Relaxed surfaces of Mo2O5 (C2/m)

Miller indices refer to the conventional cell with roughly a = 12.2 Å, b = 3.9 Å, c = 4.1 Å, beta = 90.3°. A slab's termination, or an adsorbate's site, needn't be the most stable one. Unless it was free, the lattice is the bulk crystal's, which may come from another functional.

A (311) slab with OH added as an adsorbate (1 H, 16 Mo and 41 O atoms, net moment 1 μB), relaxed in r2SCAN+U with the first 14 atoms held:
58
Lattice="5.6526 0 0 2.2071 14.8198 0 0 0 25.9789" pbc="T T F"
O 3.121 6.917 5.843
O 7.046 14.325 5.842
Mo 2.948 6.879 7.513
Mo 6.882 14.291 7.513
O 1.448 6.011 7.909
O 5.389 13.417 7.92
O 4.509 1.157 8.178
O 2.785 8.564 8.181
O 4.336 6.043 8.298
O 2.625 13.46 8.293
O 5.895 3.471 8.542
O 4.167 10.881 8.541
Mo 5.848 5.253 9.305
Mo 4.125 12.661 9.307
Mo 4.99 2.283 9.692
Mo 3.304 9.683 9.706
O 4.53 4.06 10.465
O 1.737 4.398 10.508
O 2.866 11.47 10.508
O 5.719 11.841 10.533
O 0.536 1.441 10.578
O 6.002 6.638 10.61
O 4.512 8.826 10.569
O 4.215 14.045 10.594
O 3.249 1.904 10.669
O 1.577 9.34 10.682
Mo 2.916 3.707 11.571
Mo 6.9 11.183 11.611
Mo 6.169 8.059 11.845
Mo 2.134 0.619 11.863
O 1.847 2.475 12.748
O 5.787 9.868 12.721
O 3.151 5.135 12.82
O 4.562 2.872 12.87
O 1.77 7.453 12.888
O 7.131 12.533 12.892
O 5.533 14.757 12.914
O 0.543 0.306 13.019
O 2.989 10.282 12.978
O 4.622 7.75 13.055
Mo 5.767 2.075 13.794
Mo 3.246 6.556 14.008
Mo 4.206 9.575 13.97
Mo 6.929 13.944 14.191
O 4.873 0.938 14.963
O 3.423 8.369 15.041
O 4.75 5.707 15.089
O 5.044 10.703 15.08
O 0.706 3.286 15.244
O 5.543 13.208 15.245
O 1.977 5.959 15.385
O 2.794 13.428 15.407
Mo 6.176 4.985 15.858
O 2.674 10.904 15.862
Mo 4.052 12.292 15.954
H 2.804 10.099 16.376
O 6.013 5.007 17.531
O 4.281 12.445 17.602

A (311) slab with OH added as an adsorbate (1 H, 16 Mo and 41 O atoms, net moment 1 μB), relaxed in r2SCAN+U with the first 14 atoms held:
58
Lattice="5.6526 0 0 2.2071 14.8198 0 0 0 25.9789" pbc="T T F"
O 3.121 6.917 5.843
O 7.046 14.325 5.842
Mo 2.948 6.879 7.513
Mo 6.882 14.291 7.513
O 1.448 6.011 7.909
O 5.389 13.417 7.92
O 4.509 1.157 8.178
O 2.785 8.564 8.181
O 4.336 6.043 8.298
O 2.625 13.46 8.293
O 5.895 3.471 8.542
O 4.167 10.881 8.541
Mo 5.848 5.253 9.305
Mo 4.125 12.661 9.307
Mo 5.008 2.274 9.699
Mo 3.306 9.677 9.704
O 4.532 4.049 10.459
O 1.742 4.383 10.521
O 2.839 11.471 10.474
O 5.701 11.839 10.53
O 0.567 1.45 10.583
O 5.996 6.626 10.626
O 4.51 8.805 10.557
O 4.234 14.048 10.601
O 3.281 1.878 10.707
O 1.562 9.326 10.655
Mo 2.921 3.698 11.578
Mo 6.882 11.152 11.587
Mo 2.184 0.592 11.891
Mo 6.177 8.049 11.864
O 5.781 9.86 12.686
O 1.864 2.439 12.777
O 3.147 5.117 12.832
O 3.047 10.188 12.775
O 4.578 2.881 12.876
O 1.79 7.441 12.897
O 7.13 12.481 12.9
O 5.557 14.7 12.95
O 0.562 0.278 13.003
O 4.645 7.762 13.09
Mo 5.776 2.053 13.785
Mo 4.13 9.561 13.954
Mo 3.271 6.527 14.055
Mo 7.051 13.894 14.189
O 4.892 0.889 14.937
O 3.313 8.308 15.003
O 5.188 10.66 14.99
O 4.643 5.709 15.209
O 2.831 10.785 15.235
O 0.62 3.205 15.305
O 1.882 5.797 15.341
O 2.962 13.358 15.339
O 5.737 13.172 15.425
Mo 4.237 12.201 15.832
Mo 6.109 4.91 15.904
H 2.514 10.207 15.94
O 4.199 12.031 17.495
O 6.078 4.954 17.584

A (311) slab with OH added as an adsorbate (1 H, 16 Mo and 41 O atoms, net moment 1 μB), relaxed in r2SCAN+U with the first 14 atoms held:
58
Lattice="5.6526 0 0 2.2071 14.8198 0 0 0 25.9789" pbc="T T F"
O 3.121 6.917 5.843
O 7.046 14.325 5.842
Mo 2.948 6.879 7.513
Mo 6.882 14.291 7.513
O 1.448 6.011 7.909
O 5.389 13.417 7.92
O 4.509 1.157 8.178
O 2.785 8.564 8.181
O 4.336 6.043 8.298
O 2.625 13.46 8.293
O 5.895 3.471 8.542
O 4.167 10.881 8.541
Mo 5.848 5.253 9.305
Mo 4.125 12.661 9.307
Mo 5.018 2.271 9.697
Mo 3.29 9.684 9.703
O 4.545 4.048 10.47
O 1.752 4.379 10.496
O 4.498 8.807 10.545
O 2.839 11.473 10.482
O 5.706 11.836 10.535
O 0.582 1.446 10.572
O 5.989 6.621 10.626
O 4.246 14.044 10.607
O 3.289 1.88 10.693
O 1.552 9.328 10.671
Mo 2.931 3.702 11.565
Mo 6.88 11.158 11.608
Mo 2.196 0.596 11.886
Mo 6.129 8.062 11.856
O 5.749 9.874 12.691
O 1.887 2.457 12.755
O 3.133 5.134 12.808
O 2.994 10.198 12.817
O 4.593 2.885 12.881
O 1.714 7.445 12.917
O 7.124 12.505 12.91
O 0.572 0.3 12.993
O 4.559 7.786 13.048
O 5.568 14.729 12.964
Mo 5.809 2.084 13.783
Mo 3.227 6.559 13.999
Mo 4.116 9.601 13.983
Mo 7.07 13.928 14.191
O 4.953 0.927 14.958
O 4.78 5.718 15.033
O 5.198 10.739 14.963
O 3.409 8.35 15.063
O 0.728 3.298 15.231
O 2.842 10.83 15.278
O 3.003 13.404 15.316
O 2.008 5.953 15.416
O 5.781 13.226 15.458
Mo 6.179 4.997 15.842
Mo 4.269 12.253 15.839
H 2.535 10.268 15.998
O 5.967 5.016 17.509
O 4.212 12.081 17.502

A (311) slab with OH added as an adsorbate (1 H, 16 Mo and 41 O atoms, net moment 1 μB), relaxed in r2SCAN+U with the first 14 atoms held:
58
Lattice="5.6526 0 0 2.2071 14.8198 0 0 0 25.9789" pbc="T T F"
O 3.121 6.917 5.843
O 7.046 14.325 5.842
Mo 2.948 6.879 7.513
Mo 6.882 14.291 7.513
O 1.448 6.011 7.909
O 5.389 13.417 7.92
O 4.509 1.157 8.178
O 2.785 8.564 8.181
O 4.336 6.043 8.298
O 2.625 13.46 8.293
O 5.895 3.471 8.542
O 4.167 10.881 8.541
Mo 5.848 5.253 9.305
Mo 4.125 12.661 9.307
Mo 4.991 2.282 9.702
Mo 3.316 9.676 9.706
O 4.532 4.061 10.482
O 1.737 4.394 10.511
O 2.869 11.459 10.501
O 0.539 1.441 10.577
O 6.017 6.645 10.601
O 4.52 8.832 10.579
O 5.733 11.827 10.551
O 4.25 14.045 10.591
O 3.254 1.898 10.692
O 1.587 9.329 10.696
Mo 2.905 3.727 11.59
Mo 6.909 11.128 11.602
Mo 2.207 0.597 11.881
Mo 6.207 8.002 11.893
O 5.838 9.851 12.709
O 1.815 2.433 12.768
O 4.546 2.825 12.899
O 3.13 5.089 12.864
O 1.769 7.363 12.938
O 2.906 10.333 12.939
O 7.126 12.584 12.912
O 5.615 14.746 12.896
O 0.584 0.242 12.987
O 4.636 7.67 13.045
Mo 5.754 1.981 13.756
Mo 4.142 9.48 13.795
Mo 3.294 6.479 14.172
Mo 7.096 13.768 14.314
O 4.84 0.749 14.918
O 3.244 8.262 14.942
O 4.753 5.63 15.21
O 4.926 10.511 15.162
O 5.742 13.142 15.216
O 2.888 13.283 15.231
O 0.626 3.08 15.296
O 1.985 5.662 15.486
Mo 6.162 4.784 15.942
Mo 4.146 11.979 16.104
O 2.535 10.946 16.239
H 2.63 9.988 16.332
O 6.047 4.768 17.617
O 4.624 12.224 17.677

A (311) slab (16 Mo and 40 O atoms, net moment 2 μB), relaxed in r2SCAN+U with the first 14 atoms held:
56
Lattice="5.6526 0 0 2.2071 14.8198 0 0 0 25.9789" pbc="T T F"
O 3.121 6.917 5.843
O 7.046 14.325 5.842
Mo 2.948 6.879 7.513
Mo 6.882 14.291 7.513
O 1.448 6.011 7.909
O 5.389 13.417 7.92
O 4.509 1.157 8.178
O 2.785 8.564 8.181
O 4.336 6.043 8.298
O 2.625 13.46 8.293
O 5.895 3.471 8.542
O 4.167 10.881 8.541
Mo 5.848 5.253 9.305
Mo 4.125 12.661 9.307
Mo 5.024 2.272 9.702
Mo 3.294 9.683 9.704
O 4.569 4.052 10.494
O 1.769 4.4 10.492
O 2.829 11.462 10.491
O 5.68 11.793 10.51
O 0.594 1.436 10.561
O 6 6.632 10.615
O 4.52 8.852 10.561
O 4.291 14.049 10.607
O 3.306 1.899 10.693
O 1.574 9.296 10.707
Mo 2.938 3.737 11.583
Mo 6.864 11.136 11.594
Mo 2.223 0.618 11.868
Mo 6.136 8.018 11.881
O 1.864 2.466 12.744
O 5.799 9.87 12.758
O 4.574 2.855 12.926
O 3.111 5.118 12.856
O 2.847 10.288 12.922
O 7.018 12.535 12.863
O 3.404 0.005 12.978
O 0.598 0.274 12.967
O 1.641 7.377 13.002
O 4.495 7.703 12.964
Mo 5.82 2.06 13.787
Mo 4.09 9.491 13.793
Mo 3.173 6.521 14.14
Mo 7.114 13.941 14.116
O 5.088 0.856 15.021
O 3.332 8.293 14.997
O 4.76 5.708 15.116
O 3 13.089 15.123
O 0.686 3.255 15.26
O 4.636 10.664 15.267
O 5.87 13.301 15.496
O 1.995 5.842 15.551
Mo 6.131 4.929 15.93
Mo 4.401 12.347 15.924
O 5.898 4.889 17.593
O 4.202 12.34 17.592

A (311) slab with O added as an adsorbate (16 Mo and 41 O atoms), relaxed in r2SCAN+U with the first 14 atoms held:
57
Lattice="5.6526 0 0 2.2071 14.8198 0 0 0 25.9789" pbc="T T F"
O 3.121 6.917 5.843
O 7.046 14.325 5.842
Mo 2.948 6.879 7.513
Mo 6.882 14.291 7.513
O 1.448 6.011 7.909
O 5.389 13.417 7.92
O 4.509 1.157 8.178
O 2.785 8.564 8.181
O 4.336 6.043 8.298
O 2.625 13.46 8.293
O 5.895 3.471 8.542
O 4.167 10.881 8.541
Mo 5.848 5.253 9.305
Mo 4.125 12.661 9.307
Mo 5.028 2.273 9.703
Mo 3.293 9.686 9.71
O 4.569 4.051 10.492
O 1.774 4.403 10.52
O 2.824 11.469 10.48
O 5.688 11.798 10.519
O 0.615 1.453 10.553
O 5.999 6.64 10.598
O 4.511 8.857 10.58
O 4.272 14.053 10.596
O 3.311 1.896 10.713
O 1.578 9.295 10.718
Mo 2.947 3.737 11.595
Mo 6.86 11.14 11.608
Mo 2.223 0.61 11.859
Mo 6.177 8.002 11.892
O 1.886 2.462 12.79
O 5.819 9.836 12.768
O 0.577 0.308 12.948
O 4.67 2.838 12.911
O 3.143 5.077 12.898
O 2.886 10.313 12.897
O 6.987 12.494 12.903
O 5.6 14.74 12.923
O 1.687 7.315 12.969
O 4.549 7.683 12.994
Mo 5.881 2.053 13.834
Mo 4.096 9.47 13.77
Mo 7.163 13.944 14.132
Mo 3.25 6.494 14.181
O 4.445 0.998 14.949
O 3.205 8.281 14.921
O 3.05 12.938 14.955
O 4.789 5.747 15.199
O 0.685 3.243 15.319
O 4.689 10.533 15.291
O 0.095 0.623 15.417
O 5.889 13.179 15.526
O 2.031 5.778 15.613
Mo 4.416 12.247 15.876
Mo 6.167 4.922 15.997
O 4.131 12.278 17.532
O 5.969 4.881 17.664

A (311) slab with O added as an adsorbate (16 Mo and 41 O atoms), relaxed in r2SCAN+U with the first 14 atoms held:
57
Lattice="5.6526 0 0 2.2071 14.8198 0 0 0 25.9789" pbc="T T F"
O 3.121 6.917 5.843
O 7.046 14.325 5.842
Mo 2.948 6.879 7.513
Mo 6.882 14.291 7.513
O 1.448 6.011 7.909
O 5.389 13.417 7.92
O 4.509 1.157 8.178
O 2.785 8.564 8.181
O 4.336 6.043 8.298
O 2.625 13.46 8.293
O 5.895 3.471 8.542
O 4.167 10.881 8.541
Mo 5.848 5.253 9.305
Mo 4.125 12.661 9.307
Mo 5.022 2.275 9.706
Mo 3.282 9.686 9.693
O 4.572 4.063 10.497
O 1.778 4.401 10.522
O 4.508 8.856 10.543
O 2.82 11.466 10.474
O 5.675 11.809 10.51
O 0.585 1.436 10.575
O 5.98 6.623 10.606
O 4.272 14.047 10.615
O 3.302 1.913 10.708
O 1.533 9.317 10.664
Mo 2.965 3.77 11.61
Mo 6.856 11.119 11.571
Mo 2.225 0.629 11.86
Mo 6.121 8.022 11.867
O 5.803 9.876 12.748
O 1.841 2.452 12.776
O 7.084 12.53 12.832
O 3.451 0.001 12.919
O 3.214 5.097 12.886
O 1.719 7.38 12.884
O 4.517 7.724 12.936
O 2.85 10.264 12.879
O 0.651 0.317 13.02
O 4.643 2.839 12.972
Mo 4.073 9.461 13.775
Mo 5.897 2.155 13.924
Mo 7.163 13.947 14.027
Mo 3.005 6.478 14.252
O 5.095 0.983 14.994
O 3.269 8.299 14.985
O 0.805 3.358 15.139
O 3.062 13.149 15.076
O 1.767 5.849 15.212
O 4.611 5.942 15.199
O 4.617 10.696 15.225
O 5.952 13.324 15.426
Mo 4.455 12.385 15.863
Mo 5.486 4.707 16.244
O 4.252 3.69 16.778
O 4.262 12.381 17.529
O 6.187 5.34 17.636

A (311) slab with O added as an adsorbate (16 Mo and 41 O atoms, net moment 4 μB), relaxed in r2SCAN+U with the first 14 atoms held:
57
Lattice="5.6526 0 0 2.2071 14.8198 0 0 0 25.9789" pbc="T T F"
O 3.121 6.917 5.843
O 7.046 14.325 5.842
Mo 2.948 6.879 7.513
Mo 6.882 14.291 7.513
O 1.448 6.011 7.909
O 5.389 13.417 7.92
O 4.509 1.157 8.178
O 2.785 8.564 8.181
O 4.336 6.043 8.298
O 2.625 13.46 8.293
O 5.895 3.471 8.542
O 4.167 10.881 8.541
Mo 5.848 5.253 9.305
Mo 4.125 12.661 9.307
Mo 5.016 2.296 9.694
Mo 3.246 9.71 9.689
O 4.553 4.078 10.488
O 2.793 11.493 10.464
O 5.662 11.831 10.516
O 0.546 1.455 10.603
O 1.75 4.461 10.554
O 5.969 6.767 10.568
O 4.439 8.899 10.597
O 4.262 14.063 10.602
O 3.255 1.935 10.679
O 1.49 9.337 10.688
Mo 2.937 3.737 11.583
Mo 6.837 11.186 11.597
Mo 6.145 8.036 11.824
Mo 2.233 0.619 11.883
O 1.869 2.471 12.738
O 1.786 7.422 12.807
O 5.792 9.893 12.779
O 4.568 2.936 12.914
O 3.166 5.213 12.871
O 4.624 7.705 12.95
O 2.863 10.282 12.88
O 7.05 12.542 12.864
O 5.646 14.793 12.94
O 0.653 0.3 13.031
Mo 4.077 9.448 13.737
Mo 5.809 2.107 13.778
Mo 7.181 13.935 14.177
Mo 3.067 6.396 14.268
O 4.936 0.898 14.923
O 3.194 8.193 14.883
O 1.712 5.874 15.121
O 0.76 3.249 15.192
O 4.488 5.765 15.235
O 3.012 13.093 15.199
O 4.549 10.554 15.275
O 5.9 13.129 15.514
Mo 4.412 12.252 15.944
Mo 5.408 4.412 16.267
O 4.131 3.485 16.849
O 6.247 4.975 17.611
O 4.274 12.214 17.615

A (311) slab with O added as an adsorbate (16 Mo and 41 O atoms, net moment 2 μB), relaxed in r2SCAN+U with the first 14 atoms held:
57
Lattice="5.6526 0 0 2.2071 14.8198 0 0 0 25.9789" pbc="T T F"
O 3.121 6.917 5.843
O 7.046 14.325 5.842
Mo 2.948 6.879 7.513
Mo 6.882 14.291 7.513
O 1.448 6.011 7.909
O 5.389 13.417 7.92
O 4.509 1.157 8.178
O 2.785 8.564 8.181
O 4.336 6.043 8.298
O 2.625 13.46 8.293
O 5.895 3.471 8.542
O 4.167 10.881 8.541
Mo 5.848 5.253 9.305
Mo 4.125 12.661 9.307
Mo 5.034 2.268 9.705
Mo 3.281 9.687 9.703
O 4.577 4.048 10.496
O 1.788 4.404 10.542
O 2.82 11.469 10.484
O 5.673 11.802 10.51
O 0.588 1.431 10.578
O 5.995 6.633 10.592
O 4.491 8.851 10.57
O 4.293 14.052 10.607
O 3.303 1.907 10.703
O 1.544 9.313 10.684
Mo 2.963 3.709 11.595
Mo 6.848 11.138 11.584
Mo 2.266 0.586 11.902
Mo 6.172 8.005 11.879
O 1.892 2.44 12.74
O 5.778 9.84 12.764
O 4.596 2.892 12.931
O 3.208 5.165 12.883
O 1.749 7.351 12.88
O 2.849 10.226 12.896
O 7.065 12.496 12.863
O 0.674 0.262 13.02
O 4.562 7.651 12.972
O 5.666 14.753 12.962
Mo 4.068 9.389 13.746
Mo 5.837 2.061 13.792
Mo 7.213 13.876 14.179
Mo 3.164 6.35 14.296
O 4.977 0.845 14.932
O 3.19 8.145 14.92
O 0.82 3.188 15.203
O 1.84 5.789 15.18
O 4.616 5.75 15.231
O 3.06 13.046 15.184
O 4.582 10.502 15.278
O 5.947 13.073 15.524
Mo 4.451 12.198 15.941
Mo 5.501 4.378 16.277
O 4.186 3.487 16.831
O 6.331 4.905 17.64
O 4.298 12.162 17.611

A (311) slab with O2H added as an adsorbate (1 H, 16 Mo and 42 O atoms, net moment 1 μB), relaxed in r2SCAN+U with the first 14 atoms held:
59
Lattice="5.6526 0 0 2.2071 14.8198 0 0 0 25.9789" pbc="T T F"
O 3.121 6.917 5.843
O 7.046 14.325 5.842
Mo 2.948 6.879 7.513
Mo 6.882 14.291 7.513
O 1.448 6.011 7.909
O 5.389 13.417 7.92
O 4.509 1.157 8.178
O 2.785 8.564 8.181
O 4.336 6.043 8.298
O 2.625 13.46 8.293
O 5.895 3.471 8.542
O 4.167 10.881 8.541
Mo 5.848 5.253 9.305
Mo 4.125 12.661 9.307
Mo 5.031 2.269 9.706
Mo 3.296 9.682 9.706
O 4.566 4.048 10.486
O 1.77 4.394 10.504
O 2.825 11.463 10.478
O 5.683 11.793 10.508
O 0.596 1.437 10.574
O 5.999 6.639 10.605
O 4.507 8.851 10.585
O 4.294 14.045 10.61
O 3.314 1.884 10.711
O 1.575 9.296 10.706
Mo 2.938 3.727 11.585
Mo 6.856 11.134 11.588
Mo 2.261 0.594 11.891
Mo 6.173 8.007 11.888
O 1.882 2.436 12.756
O 5.803 9.845 12.77
O 4.601 2.876 12.914
O 3.117 5.091 12.872
O 2.873 10.289 12.898
O 7.034 12.503 12.869
O 0.637 0.268 12.997
O 1.704 7.343 12.953
O 4.56 7.675 13.012
O 5.64 14.758 12.978
Mo 5.827 2.049 13.776
Mo 4.082 9.454 13.776
Mo 3.244 6.478 14.174
Mo 7.202 13.887 14.171
O 4.969 0.846 14.945
O 3.189 8.261 14.934
O 4.739 5.745 15.226
O 3.061 13.085 15.176
O 0.748 3.17 15.271
O 4.608 10.565 15.306
O 1.886 5.699 15.444
O 5.949 13.123 15.562
Mo 6.092 4.816 15.985
Mo 4.449 12.255 15.962
O 4.121 3.625 16.717
O 4.276 12.228 17.634
O 6.17 4.893 17.699
O 4.03 3.618 18.028
H 4.87 4.115 18.3

A (311) slab with O2H added as an adsorbate (1 H, 16 Mo and 42 O atoms, net moment 1 μB), relaxed in r2SCAN+U with the first 14 atoms held:
59
Lattice="5.6526 0 0 2.2071 14.8198 0 0 0 25.9789" pbc="T T F"
O 3.121 6.917 5.843
O 7.046 14.325 5.842
Mo 2.948 6.879 7.513
Mo 6.882 14.291 7.513
O 1.448 6.011 7.909
O 5.389 13.417 7.92
O 4.509 1.157 8.178
O 2.785 8.564 8.181
O 4.336 6.043 8.298
O 2.625 13.46 8.293
O 5.895 3.471 8.542
O 4.167 10.881 8.541
Mo 5.848 5.253 9.305
Mo 4.125 12.661 9.307
Mo 5.035 2.266 9.708
Mo 3.306 9.676 9.703
O 0.617 1.436 10.544
O 4.574 4.042 10.509
O 1.769 4.377 10.503
O 2.835 11.458 10.485
O 5.7 11.772 10.487
O 6.005 6.626 10.624
O 4.514 8.833 10.569
O 4.327 14.03 10.61
O 3.329 1.876 10.734
O 1.575 9.299 10.694
Mo 2.936 3.725 11.593
Mo 6.867 11.101 11.565
Mo 2.281 0.579 11.903
Mo 6.17 7.996 11.907
O 5.789 9.862 12.728
O 1.863 2.422 12.777
O 7.003 12.572 12.824
O 0.597 0.236 12.911
O 3.149 5.094 12.853
O 2.832 10.325 12.908
O 4.589 2.807 12.973
O 1.727 7.363 12.966
O 4.595 7.719 13.033
O 5.608 14.736 13.012
Mo 5.826 1.965 13.783
Mo 4.09 9.564 13.811
Mo 3.282 6.508 14.152
Mo 7.316 13.769 14.17
O 3.241 13.023 14.822
O 3.25 8.324 14.91
O 5.02 0.671 14.954
O 4.789 5.643 15.149
O 4.623 10.814 15.089
O 0.679 3.082 15.334
O 2.013 5.683 15.501
O 6.312 12.926 15.582
Mo 6.174 4.813 15.926
O 2.129 0.53 15.963
Mo 4.583 12.487 16.062
H 1.726 1.212 16.523
O 4.284 14.242 16.851
O 6.013 4.816 17.599
O 4.392 11.845 17.596

A (311) slab with O2H added as an adsorbate (1 H, 16 Mo and 42 O atoms, net moment 1 μB), relaxed in r2SCAN+U with the first 14 atoms held:
59
Lattice="5.6526 0 0 2.2071 14.8198 0 0 0 25.9789" pbc="T T F"
O 3.121 6.917 5.843
O 7.046 14.325 5.842
Mo 2.948 6.879 7.513
Mo 6.882 14.291 7.513
O 1.448 6.011 7.909
O 5.389 13.417 7.92
O 4.509 1.157 8.178
O 2.785 8.564 8.181
O 4.336 6.043 8.298
O 2.625 13.46 8.293
O 5.895 3.471 8.542
O 4.167 10.881 8.541
Mo 5.848 5.253 9.305
Mo 4.125 12.661 9.307
Mo 5.038 2.267 9.704
Mo 3.32 9.671 9.709
O 0.613 1.42 10.525
O 4.589 4.042 10.532
O 1.778 4.382 10.508
O 2.848 11.446 10.5
O 5.691 11.744 10.482
O 6.015 6.623 10.627
O 4.54 8.832 10.564
O 4.38 14.036 10.585
O 3.324 1.903 10.709
O 1.607 9.28 10.726
Mo 2.941 3.732 11.602
Mo 6.864 11.099 11.564
Mo 2.33 0.59 11.87
Mo 6.173 7.99 11.92
O 5.81 9.853 12.749
O 1.826 2.42 12.766
O 7.021 12.573 12.762
O 0.633 0.189 12.858
O 3.171 5.096 12.869
O 4.538 2.723 13.015
O 1.7 7.341 13.005
O 4.569 7.721 13.027
O 2.857 10.326 12.962
O 5.661 14.794 12.972
Mo 5.819 1.914 13.794
Mo 4.115 9.542 13.833
Mo 2.084 13.622 14.115
Mo 3.267 6.502 14.176
O 3.604 12.906 14.578
O 5.222 0.525 15.006
O 3.277 8.305 14.95
O 4.817 5.672 15.145
O 4.742 10.748 15.179
O 0.623 3.096 15.293
O 2.045 5.665 15.531
O 6.757 12.638 15.509
Mo 6.175 4.809 15.926
Mo 5.034 12.417 16.008
O 4.598 14.32 16.105
H 4.088 0.199 16.519
O 5.589 14.64 17.091
O 5.984 4.791 17.593
O 4.857 11.948 17.599

A (311) slab with O2H added as an adsorbate (1 H, 16 Mo and 42 O atoms, net moment 1 μB), relaxed in r2SCAN+U with the first 14 atoms held:
59
Lattice="5.6526 0 0 2.2071 14.8198 0 0 0 25.9789" pbc="T T F"
O 3.121 6.917 5.843
O 7.046 14.325 5.842
Mo 2.948 6.879 7.513
Mo 6.882 14.291 7.513
O 1.448 6.011 7.909
O 5.389 13.417 7.92
O 4.509 1.157 8.178
O 2.785 8.564 8.181
O 4.336 6.043 8.298
O 2.625 13.46 8.293
O 5.895 3.471 8.542
O 4.167 10.881 8.541
Mo 5.848 5.253 9.305
Mo 4.125 12.661 9.307
Mo 5.051 2.259 9.702
Mo 3.314 9.674 9.709
O 5.697 11.748 10.449
O 0.641 1.436 10.527
O 4.584 4.035 10.511
O 1.776 4.373 10.51
O 2.849 11.445 10.497
O 6.002 6.609 10.636
O 4.544 8.828 10.55
O 4.339 14.026 10.621
O 3.335 1.882 10.715
O 1.604 9.276 10.72
Mo 2.953 3.705 11.582
Mo 6.852 11.116 11.555
Mo 2.305 0.583 11.906
Mo 6.139 8.016 11.888
O 1.899 2.444 12.77
O 3.181 5.12 12.833
O 5.758 9.857 12.759
O 6.986 12.522 12.762
O 0.627 0.302 12.906
O 4.604 2.824 12.961
O 1.718 7.404 12.954
O 4.562 7.729 13.007
O 2.893 10.298 12.987
O 5.649 14.747 13.008
Mo 5.846 2.019 13.809
Mo 3.256 6.559 14.025
Mo 4.158 9.638 13.954
Mo 7.384 13.8 14.096
O 3.32 13.004 14.722
O 5.057 0.743 14.989
O 3.395 8.411 15.01
O 4.828 5.745 15.052
O 4.677 10.863 15.096
O 0.685 3.252 15.272
O 2.055 5.885 15.429
O 6.427 12.842 15.602
Mo 6.201 4.971 15.862
Mo 4.681 12.827 15.994
O 4.387 14.737 16.062
H 3.928 0.446 16.546
O 3.165 0.144 17.091
O 5.987 5.003 17.526
O 4.311 12.228 17.515

A (311) slab with O2H added as an adsorbate (1 H, 16 Mo and 42 O atoms, net moment 1 μB), relaxed in r2SCAN+U with the first 14 atoms held:
59
Lattice="5.6526 0 0 2.2071 14.8198 0 0 0 25.9789" pbc="T T F"
O 3.121 6.917 5.843
O 7.046 14.325 5.842
Mo 2.948 6.879 7.513
Mo 6.882 14.291 7.513
O 1.448 6.011 7.909
O 5.389 13.417 7.92
O 4.509 1.157 8.178
O 2.785 8.564 8.181
O 4.336 6.043 8.298
O 2.625 13.46 8.293
O 5.895 3.471 8.542
O 4.167 10.881 8.541
Mo 5.848 5.253 9.305
Mo 4.125 12.661 9.307
Mo 5.016 2.297 9.705
Mo 3.288 9.679 9.705
O 5.692 11.804 10.444
O 0.6 1.446 10.516
O 4.552 4.062 10.48
O 1.763 4.368 10.484
O 4.513 8.835 10.537
O 2.852 11.477 10.48
O 5.98 6.619 10.633
O 1.589 9.323 10.684
O 4.35 14.085 10.666
O 3.289 1.833 10.763
Mo 2.929 3.775 11.632
Mo 6.849 11.148 11.557
Mo 2.288 0.601 11.859
Mo 6.129 8.034 11.896
O 5.774 9.908 12.715
O 6.975 12.575 12.742
O 1.871 2.444 12.781
O 0.695 0.319 12.859
O 4.593 2.827 12.919
O 3.128 5.057 12.884
O 2.892 10.363 12.946
O 1.712 7.439 12.956
O 4.577 7.829 13.042
O 5.653 14.803 12.959
Mo 5.83 2.057 13.802
Mo 4.147 9.682 13.931
Mo 3.225 6.635 14.108
Mo 7.457 13.799 14.106
O 3.395 13.005 14.662
O 5.091 0.731 14.963
O 3.361 8.55 15.034
O 4.779 5.805 15.136
O 4.763 10.913 15.052
O 0.595 3.238 15.264
O 1.97 5.822 15.505
O 6.521 12.86 15.61
Mo 6.129 4.965 15.926
Mo 4.759 12.787 15.958
O 4.438 14.699 15.993
H 3.948 0.451 16.531
O 3.169 0.151 17.051
O 4.37 12.233 17.488
O 5.944 4.95 17.597

A (311) slab with O2H added as an adsorbate (1 H, 16 Mo and 42 O atoms, net moment 1 μB), relaxed in r2SCAN+U with the first 14 atoms held:
59
Lattice="5.6526 0 0 2.2071 14.8198 0 0 0 25.9789" pbc="T T F"
O 3.121 6.917 5.843
O 7.046 14.325 5.842
Mo 2.948 6.879 7.513
Mo 6.882 14.291 7.513
O 1.448 6.011 7.909
O 5.389 13.417 7.92
O 4.509 1.157 8.178
O 2.785 8.564 8.181
O 4.336 6.043 8.298
O 2.625 13.46 8.293
O 5.895 3.471 8.542
O 4.167 10.881 8.541
Mo 5.848 5.253 9.305
Mo 4.125 12.661 9.307
Mo 5.041 2.267 9.712
Mo 3.326 9.665 9.703
O 5.704 11.756 10.437
O 0.634 1.443 10.539
O 4.569 4.052 10.503
O 1.767 4.361 10.498
O 4.557 8.827 10.545
O 2.857 11.439 10.49
O 6.001 6.605 10.644
O 4.339 14.024 10.632
O 1.611 9.274 10.698
O 3.342 1.871 10.757
Mo 6.857 11.093 11.525
Mo 2.955 3.755 11.606
Mo 2.295 0.583 11.901
Mo 6.157 8.006 11.9
O 5.795 9.871 12.739
O 6.979 12.52 12.742
O 1.82 2.411 12.832
O 0.621 0.309 12.924
O 3.184 4.984 12.918
O 4.643 2.757 12.996
O 1.731 7.393 12.968
O 4.591 7.793 13.029
O 2.903 10.316 12.951
O 5.633 14.749 13.02
Mo 5.886 2.024 13.896
Mo 4.168 9.662 13.926
Mo 7.357 13.773 14.049
Mo 3.272 6.611 14.1
O 3.283 13.021 14.695
O 5.064 0.79 14.953
O 3.406 8.514 15.038
O 4.718 10.931 15.043
O 4.859 5.791 15.136
O 0.697 3.213 15.244
O 2.047 5.799 15.563
O 6.425 12.9 15.605
Mo 6.193 4.974 15.946
Mo 4.668 12.792 15.958
O 4.356 14.716 16.021
H 3.857 0.471 16.595
O 3.061 0.197 17.095
O 4.305 12.238 17.495
O 5.956 4.945 17.61
